Relaxed surfaces of Hf2N (I41/amd)

Miller indices refer to the conventional cell with roughly a = 4.5 Å, c = 9.3 Å. A slab's termination, or an adsorbate's site, needn't be the most stable one. Unless it was free, the lattice is the bulk crystal's, which may come from another functional.

A (001) slab (12 Hf and 6 N atoms), relaxed in r2SCAN:
18
Lattice="4.4567 0 0 0 4.4567 0 0 0 26.9982" pbc="T T F"
N 2.228 3.343 7.494
Hf 0 3.343 7.705
Hf 2.228 1.114 7.838
Hf 2.228 3.343 9.888
N 2.228 1.114 10.01
Hf 0 1.114 10.059
Hf 2.228 1.114 12.189
N 0 1.114 12.326
Hf 0 3.343 12.448
Hf 0 1.114 14.55
N 0 3.343 14.672
Hf 2.228 3.343 14.809
Hf 0 3.343 16.939
N 2.228 3.343 16.988
Hf 2.228 1.114 17.11
Hf 2.228 3.343 19.16
Hf 0 1.114 19.293
N 2.228 1.114 19.505

A (100) slab (20 Hf and 10 N atoms), relaxed in r2SCAN:
30
Lattice="4.4567 0 0 0 9.3883 0 0 0 23.9135" pbc="T T F"
N 3.343 1.166 7.342
N 1.114 8.223 7.342
Hf 1.114 1.009 7.576
Hf 3.343 3.377 7.574
Hf 1.114 6.012 7.574
Hf 3.343 8.38 7.576
Hf 3.343 1.247 9.73
N 3.343 3.5 9.748
Hf 1.114 3.641 9.672
Hf 3.343 5.748 9.672
N 1.114 5.888 9.748
Hf 1.114 8.141 9.73
Hf 1.114 1.026 11.957
N 3.343 1.195 11.957
Hf 3.343 3.375 11.957
Hf 1.114 6.014 11.957
N 1.114 8.193 11.957
Hf 3.343 8.363 11.957
Hf 3.343 1.247 14.184
N 3.343 3.5 14.166
Hf 1.114 3.641 14.241
Hf 3.343 5.748 14.241
N 1.114 5.888 14.166
Hf 1.114 8.141 14.184
Hf 1.114 1.009 16.337
Hf 3.343 3.377 16.339
Hf 1.114 6.012 16.339
Hf 3.343 8.38 16.337
N 3.343 1.166 16.572
N 1.114 8.223 16.572

A (101) slab (16 Hf and 8 N atoms), relaxed in r2SCAN:
24
Lattice="4.4567 0 0 -2.2284 5.1962 0 0 0 29.9853" pbc="T T F"
Hf 1.114 2.31 7.604
N 1.114 4.184 8.428
Hf -1.114 4.24 8.587
Hf 3.343 0.971 9.364
N 1.114 1.109 9.388
Hf 1.114 3.08 10.464
Hf 1.114 0.228 11.495
N 1.114 2.222 12.496
Hf 3.343 2.343 12.54
Hf 1.114 4.23 13.43
N -1.114 4.349 13.485
Hf 1.114 1.151 14.428
Hf -1.114 3.507 15.558
N 1.114 0.31 16.501
Hf 3.343 0.429 16.555
Hf 1.114 2.316 17.446
N 3.343 2.436 17.49
Hf -1.114 4.431 18.49
Hf 3.343 1.578 19.521
N -1.114 3.55 20.597
Hf 1.114 3.688 20.621
Hf 1.114 0.419 21.398
N 3.343 0.475 21.557
Hf 3.343 2.349 22.381

A (105) slab (24 Hf and 12 N atoms), relaxed in r2SCAN:
36
Lattice="4.4567 0 0 -2.2284 12.0903 0 0 0 24.7075" pbc="T T F"
Hf 1.114 2.46 7.634
N 1.114 7.424 7.946
Hf -1.114 7.694 8
N 1.114 0.43 8.154
Hf 3.342 0.492 8.351
Hf 1.114 5.492 8.688
Hf -1.114 10.646 9.263
N 1.114 3.469 9.534
Hf 3.342 3.394 9.663
N -1.114 8.464 9.92
Hf 1.114 8.494 9.869
Hf 1.114 1.35 10.378
Hf -1.114 6.407 10.949
N -1.114 11.409 11.317
Hf 1.114 11.475 11.356
Hf 1.114 4.244 11.61
N 3.342 4.336 11.71
Hf -1.114 9.304 12.002
Hf 3.342 2.324 12.705
N -1.114 7.292 12.997
Hf 1.114 7.384 13.097
Hf 1.114 0.153 13.352
N 3.343 0.219 13.39
Hf 3.342 5.221 13.758
Hf 1.114 10.279 14.329
Hf 1.114 3.135 14.839
N 3.342 3.164 14.787
Hf -1.114 8.234 15.044
N 1.114 8.159 15.173
Hf 3.342 0.982 15.444
Hf 1.114 6.136 16.019
Hf -1.114 11.137 16.356
N 1.114 11.198 16.553
Hf 3.342 3.934 16.708
N 1.114 4.204 16.761
Hf 1.114 9.168 17.073
